Relaxed structures: I4/mmm Pt2Si(112) on P41212 SiO2(100)

3 cells of Pt2Si(112) on 2 of SiO2(100), with [1-31] along [001]; the film is strained by +1.6% and −1.8% in the plane and +0.4% along its normal. The learned potential PET-MAD placed the film on the substrate, for up to three pairs of terminations. DFT then relaxed up to 6 Å on each side of the interface, with the rest of the substrate held and the rest of the film rigid, and the same atoms of each slab alone.

The interface (64 O, 36 Pt and 50 Si atoms), relaxed in r2SCAN+rVV10:
150
Lattice="0 6.8552 0 -9.9073 0 0 0 0 44.8" pbc="T T F"
O -8.771 3.572 7.146
O -3.817 3.572 7.146
O -9.279 6.293 7.625
O -4.325 6.293 7.625
O -6.868 5.474 7.705
O -1.915 5.474 7.705
Si -8.415 4.84 7.908
Si -3.462 4.84 7.908
Si -5.82 6.593 7.95
Si -0.867 6.593 7.95
O -6.242 1.179 8.416
O -1.288 1.179 8.416
O -8.565 4.765 9.566
O -3.611 4.765 9.566
Si -6.471 1.758 9.941
Si -1.517 1.758 9.941
O -8.001 2.177 10.138
O -3.048 2.177 10.138
O -5.515 3.012 10.225
O -0.561 3.012 10.225
Si -8.929 3.47 10.447
Si -3.975 3.47 10.447
O -6.112 0.462 10.85
O -1.158 0.462 10.85
O -8.733 3.877 11.997
O -3.779 3.877 11.997
Si -5.918 0 12.393
Si -0.964 0 12.393
O -9.338 6.405 12.603
O -4.385 6.405 12.603
O -6.862 5.591 12.731
O -1.908 5.591 12.731
Si -8.395 5.141 12.941
Si -3.441 5.141 12.941
O -6.256 1.264 13.336
O -1.303 1.264 13.336
O -8.605 4.691 14.474
O -3.651 4.691 14.474
Si -6.466 1.714 14.869
Si -1.513 1.714 14.869
O -7.999 2.164 15.079
O -3.046 2.164 15.079
O -5.523 2.978 15.208
O -0.569 2.978 15.208
Si -8.943 3.428 15.418
Si -3.989 3.428 15.418
O -6.128 0.45 15.813
O -1.174 0.45 15.813
O -8.733 3.877 16.951
O -3.779 3.877 16.951
Si -5.918 0 17.346
Si -0.964 0 17.346
O -9.338 6.405 17.556
O -4.385 6.405 17.556
O -6.862 5.591 17.684
O -1.908 5.591 17.684
Si -8.395 5.141 17.894
Si -3.441 5.141 17.894
O -6.256 1.264 18.29
O -1.303 1.264 18.29
O -8.605 4.691 19.428
O -3.651 4.691 19.428
Si -6.466 1.714 19.823
Si -1.513 1.714 19.823
O -7.999 2.164 20.033
O -3.046 2.164 20.033
O -5.523 2.978 20.161
O -0.569 2.978 20.161
Si -8.943 3.428 20.371
Si -3.989 3.428 20.371
O -1.217 0.374 20.664
O -6.118 0.449 20.77
O -8.754 3.907 21.903
O -3.735 3.859 21.909
Si -0.922 6.845 22.197
O -9.263 6.476 22.305
Si -5.865 6.786 22.275
O -4.325 6.362 22.458
O -6.823 5.532 22.616
O -1.834 5.586 22.652
Si -8.399 5.208 22.794
Si -3.37 5.12 22.852
O -1.231 1.315 23.048
O -6.17 1.131 23.299
O -8.145 2.517 24.282
O -3.613 4.69 24.4
O -8.757 4.984 24.367
Si -1.528 1.772 24.563
Si -6.676 1.945 24.564
O -3.128 2.096 24.606
O -0.729 3.183 24.836
O -5.59 3.079 24.927
Si -9.066 3.578 25.126
Si -4.001 3.325 25.211
O -1.076 0.637 25.594
O -6.877 0.979 25.881
Si -7.709 1.05 27.346
Pt -8.609 3.341 27.434
Pt -0.237 0.911 27.458
Pt -3.491 3.337 27.51
Pt -5.108 0.935 27.641
Si -1.062 3.298 27.607
Si -4.408 5.523 27.556
Pt -6.86 5.583 27.645
Pt -1.914 5.556 27.637
Pt -6.918 2.207 29.469
Si -4.404 2.174 29.502
Si -7.714 4.491 29.522
Pt -8.56 6.813 29.538
Si -1.079 6.787 29.512
Pt -1.936 2.199 29.597
Pt -5.208 4.436 29.612
Pt -0.248 4.491 29.63
Pt -3.553 6.735 29.601
Si -7.702 1.069 31.537
Pt -5.247 1.089 31.549
Pt -0.278 1.062 31.584
Pt -8.523 3.344 31.58
Pt -3.582 3.341 31.596
Si -1.109 3.35 31.591
Pt -6.905 5.639 31.554
Si -4.423 5.64 31.586
Pt -1.937 5.649 31.59
Pt -6.898 2.213 33.596
Si -4.42 2.22 33.604
Pt -1.948 2.228 33.595
Si -7.722 4.505 33.604
Pt -5.251 4.513 33.595
Pt -0.294 4.498 33.596
Pt -8.553 6.798 33.595
Pt -3.596 6.784 33.596
Si -1.117 6.79 33.604
Pt -5.273 1.093 35.59
Pt -0.306 1.092 35.587
Pt -8.575 3.378 35.59
Pt -3.608 3.377 35.587
Pt -6.911 5.662 35.587
Pt -1.971 5.663 35.59
Si -7.739 1.092 35.674
Si -1.134 3.377 35.674
Si -4.437 5.663 35.674
Pt -2 2.221 37.563
Pt -6.894 2.271 37.562
Pt -5.303 4.506 37.563
Pt -0.289 4.556 37.562
Pt -8.605 6.791 37.563
Pt -3.592 6.841 37.562
Si -4.446 2.247 37.67
Si -7.749 4.532 37.67
Si -1.144 6.817 37.67

The strained slab of I4/mmm Pt2Si(112) alone (36 Pt and 18 Si atoms), relaxed in r2SCAN+rVV10:
54
Lattice="0 6.8552 0 -9.9073 0 0 0 0 24" pbc="T T F"
Si -7.758 1.081 6.872
Si -1.153 3.366 6.872
Si -4.456 5.651 6.872
Pt -5.326 1.04 7.026
Pt -0.284 1.122 7.025
Pt -8.628 3.325 7.026
Pt -3.587 3.407 7.025
Pt -2.023 5.61 7.026
Pt -6.889 5.692 7.025
Si -4.457 2.224 8.907
Si -7.759 4.51 8.907
Si -1.155 6.795 8.907
Pt -6.933 2.229 8.989
Pt -1.98 2.22 8.988
Pt -5.282 4.505 8.988
Pt -0.329 4.514 8.989
Pt -8.585 6.79 8.988
Pt -3.631 6.8 8.989
Si -7.761 1.083 10.967
Pt -5.283 1.092 10.989
Pt -0.331 1.074 10.989
Pt -8.585 3.377 10.989
Pt -3.634 3.359 10.989
Si -1.156 3.368 10.967
Pt -6.936 5.644 10.989
Si -4.459 5.653 10.967
Pt -1.98 5.662 10.989
Pt -6.936 2.219 13.004
Si -4.457 2.226 13.012
Pt -1.986 2.233 13.004
Si -7.76 4.511 13.012
Pt -5.288 4.518 13.004
Pt -0.331 4.504 13.004
Pt -8.59 6.803 13.004
Pt -3.633 6.789 13.004
Si -1.155 6.796 13.012
Pt -5.31 1.098 14.998
Pt -0.343 1.098 14.995
Pt -8.613 3.383 14.998
Pt -3.646 3.383 14.995
Pt -6.948 5.668 14.995
Pt -2.008 5.668 14.998
Si -7.777 1.098 15.082
Si -1.172 3.383 15.082
Si -4.474 5.668 15.082
Pt -2.038 2.226 16.971
Pt -6.931 2.276 16.97
Pt -5.34 4.511 16.971
Pt -0.327 4.561 16.97
Pt -8.642 6.796 16.971
Pt -3.629 6.846 16.97
Si -4.484 2.253 17.078
Si -7.786 4.538 17.078
Si -1.181 6.823 17.078

The interface (64 O, 36 Pt and 50 Si atoms), relaxed in r2SCAN+rVV10:
150
Lattice="0 6.8552 0 -9.9073 0 0 0 0 44.8" pbc="T T F"
O -6.232 0.324 6.53
O -1.278 0.324 6.53
Si -5.951 0.175 8.007
Si -0.997 0.175 8.007
O -9.335 6.581 8.477
O -4.381 6.581 8.477
O -6.78 5.717 8.79
O -1.826 5.717 8.79
O -6.258 1.395 9.077
O -1.304 1.395 9.077
Si -8.303 5.606 9.082
Si -3.35 5.606 9.082
O -8.747 4.533 10.13
O -3.793 4.533 10.13
Si -6.527 1.703 10.615
Si -1.573 1.703 10.615
O -8.092 2.079 10.85
O -3.138 2.079 10.85
O -5.633 2.967 11.095
O -0.68 2.967 11.095
Si -9.031 3.332 11.206
Si -4.078 3.332 11.206
O -6.164 0.414 11.529
O -1.21 0.414 11.529
O -8.733 3.877 12.68
O -3.779 3.877 12.68
Si -5.918 0 13.075
Si -0.964 0 13.075
O -9.338 6.405 13.286
O -4.385 6.405 13.286
O -6.862 5.591 13.414
O -1.908 5.591 13.414
Si -8.395 5.141 13.624
Si -3.441 5.141 13.624
O -6.256 1.264 14.019
O -1.303 1.264 14.019
O -8.605 4.691 15.157
O -3.651 4.691 15.157
Si -6.466 1.714 15.552
Si -1.513 1.714 15.552
O -7.999 2.164 15.762
O -3.046 2.164 15.762
O -5.523 2.978 15.89
O -0.569 2.978 15.89
Si -8.943 3.428 16.101
Si -3.989 3.428 16.101
O -6.128 0.45 16.496
O -1.174 0.45 16.496
O -8.733 3.877 17.634
O -3.779 3.877 17.634
Si -5.918 0 18.029
Si -0.964 0 18.029
O -9.338 6.405 18.239
O -4.385 6.405 18.239
O -6.862 5.591 18.367
O -1.908 5.591 18.367
Si -8.395 5.141 18.577
Si -3.441 5.141 18.577
O -6.256 1.264 18.973
O -1.303 1.264 18.973
O -8.605 4.691 20.111
O -3.651 4.691 20.111
Si -6.466 1.714 20.506
Si -1.513 1.714 20.506
O -7.999 2.164 20.716
O -3.046 2.164 20.716
O -5.523 2.978 20.844
O -0.569 2.978 20.844
Si -8.943 3.428 21.054
Si -3.989 3.428 21.054
O -6.127 0.592 21.615
O -1.156 0.593 21.6
O -3.772 3.842 22.578
O -8.681 3.858 22.571
O -9.093 6.427 22.926
O -4.133 6.425 22.894
O -1.667 5.356 22.953
Si -0.778 6.714 22.988
Si -5.713 6.763 23.023
O -6.63 5.426 23.117
Si -3.221 5.165 23.315
Si -8.194 5.169 23.378
O -1.109 0.527 24.414
O -5.932 0.676 24.426
O -3.038 2.136 24.84
O -7.943 2.176 24.813
O -0.595 2.984 24.941
O -8.514 4.793 24.927
O -3.448 4.823 24.879
O -5.51 3.133 25.071
Si -8.981 3.3 25.326
Si -3.949 3.36 25.342
Si -1.558 1.72 25.433
Si -6.464 1.839 25.439
O -8.855 3.192 26.957
O -3.719 3.37 26.961
Pt -1.525 1.588 27.834
Pt -6.584 1.686 27.833
Si -9.082 1.838 28.025
Si -2.614 3.923 28.123
Si -5.847 6.379 28.112
Pt -3.415 6.239 28.233
Pt -5.249 4.134 28.28
Pt -0.31 4.215 28.279
Pt -8.328 6.437 28.251
Si -2.554 0.63 30.072
Si -5.926 2.839 30.105
Pt -8.346 2.862 30.105
Pt -3.38 2.867 30.131
Pt -5.059 0.62 30.182
Pt -0.125 0.63 30.185
Si -9.176 5.205 30.167
Pt -6.733 5.182 30.203
Pt -1.763 5.198 30.246
Si -9.169 1.735 32.162
Pt -6.701 1.74 32.191
Pt -1.745 1.735 32.188
Pt -5.047 3.993 32.165
Si -2.578 4.019 32.181
Pt -0.077 4.017 32.185
Pt -8.338 6.3 32.196
Si -5.86 6.298 32.181
Pt -3.393 6.32 32.178
Pt -5.03 0.571 34.201
Si -2.558 0.578 34.21
Pt -0.079 0.585 34.201
Pt -8.332 2.856 34.201
Si -5.86 2.863 34.21
Pt -3.382 2.87 34.201
Si -9.163 5.148 34.21
Pt -1.727 5.141 34.201
Pt -6.684 5.155 34.201
Pt -6.672 1.706 36.193
Pt -1.705 1.706 36.195
Pt -5.007 3.991 36.195
Pt -0.067 3.991 36.193
Pt -8.31 6.276 36.195
Pt -3.369 6.276 36.193
Si -9.146 1.706 36.28
Si -2.541 3.991 36.28
Si -5.843 6.276 36.28
Pt -0.084 0.527 38.168
Pt -4.978 0.578 38.168
Pt -3.386 2.813 38.168
Pt -8.28 2.862 38.168
Pt -6.689 5.098 38.168
Pt -1.675 5.148 38.168
Si -2.532 0.551 38.275
Si -5.834 2.836 38.275
Si -9.136 5.121 38.275
